Relaxed structures from a DFT study of cleavage through a sheet of Ru on Cu sites in the (111) plane of Cu (Fm-3m); 4.52 Ru per nm² or 1 per 4 primitive cells of the plane, neutral cell, cut between atomic planes 2.06 Å apart

They can include metastable forms, forms that only their symmetry keeps from distorting, and reference structures, such as a clean host or a free molecule. Many lattices were held, and may come from another functional. Learned potentials proposed many of the starting structures, and made any amorphous part.

A slab (27 Cu and 1 Ru atoms), relaxed in r2SCAN with the first 4 atoms held:
28
Lattice="5.0534 0 0 2.5267 4.3764 0 0 0 24.9" pbc="T T F"
Cu 1.263 0.728 12.439
Cu 3.79 0.728 12.439
Cu 2.527 2.916 12.439
Cu 5.053 2.916 12.439
Cu 1.263 0.728 6.293
Cu 3.79 0.73 6.289
Cu 2.528 2.915 6.289
Cu 5.052 2.915 6.289
Cu 2.527 1.458 8.334
Cu 5.053 1.458 8.334
Cu 3.79 3.645 8.334
Cu 6.317 3.646 8.333
Cu 1.263 2.187 10.385
Cu 3.79 2.187 10.383
Cu 2.526 4.375 10.385
Cu 5.054 4.375 10.385
Cu 2.531 1.46 14.5
Cu 5.049 1.46 14.5
Cu 3.79 3.641 14.5
Cu 6.317 3.646 14.508
Cu 0.002 0 16.559
Cu 2.525 0 16.559
Cu 1.263 2.185 16.559
Cu 3.79 2.187 16.578
Ru 1.263 0.728 18.64
Cu 3.79 0.718 18.641
Cu 2.517 2.922 18.641
Cu 5.062 2.922 18.641

A periodic cell of the crystal with a sheet of the guest (Cu27Ru), relaxed in r2SCAN with its height free:
{"group": "R-3m", "cell": {"a": 5.053, "c": 43.538}, "sites": [["Cu", "6c", 0, 0, 0.1429], ["Cu", "6c", 0, 0, 0.2855], ["Cu", "6c", 0, 0, 0.4291], ["Cu", "9e", 0, 0.5, 0], ["Cu", "18h", 0.0003, 0.5001, 0.857], ["Cu", "18h", 0.0007, 0.5003, 0.4289], ["Cu", "18h", 0.0018, 0.5009, 0.285], ["Ru", "3a", 0, 0, 0]]}

A slab (27 Cu and 1 Ru atoms, net moment 1.1 μB), relaxed in r2SCAN with the first 4 atoms held:
28
Lattice="5.0534 0 0 2.5267 4.3764 0 0 0 24.9" pbc="T T F"
Cu 1.263 0.729 12.461
Cu 3.79 0.731 12.456
Cu 2.528 2.917 12.456
Cu 5.052 2.917 12.456
Cu 1.263 0.729 6.312
Cu 3.79 0.731 6.31
Cu 2.528 2.917 6.31
Cu 5.052 2.917 6.31
Cu 2.527 1.459 8.354
Cu 5.054 1.459 8.354
Cu 3.79 3.647 8.354
Cu 6.317 3.647 8.354
Cu 0 0 10.404
Cu 2.527 0 10.404
Cu 1.263 2.188 10.404
Cu 3.79 2.188 10.4
Cu 2.531 1.461 14.516
Cu 5.049 1.461 14.516
Cu 3.79 3.642 14.516
Cu 6.317 3.647 14.52
Cu 0 0 16.571
Cu 2.526 0 16.571
Cu 1.263 2.188 16.571
Cu 3.79 2.188 16.592
Ru 1.263 0.729 18.666
Cu 3.79 0.721 18.655
Cu 2.519 2.922 18.655
Cu 5.061 2.922 18.655
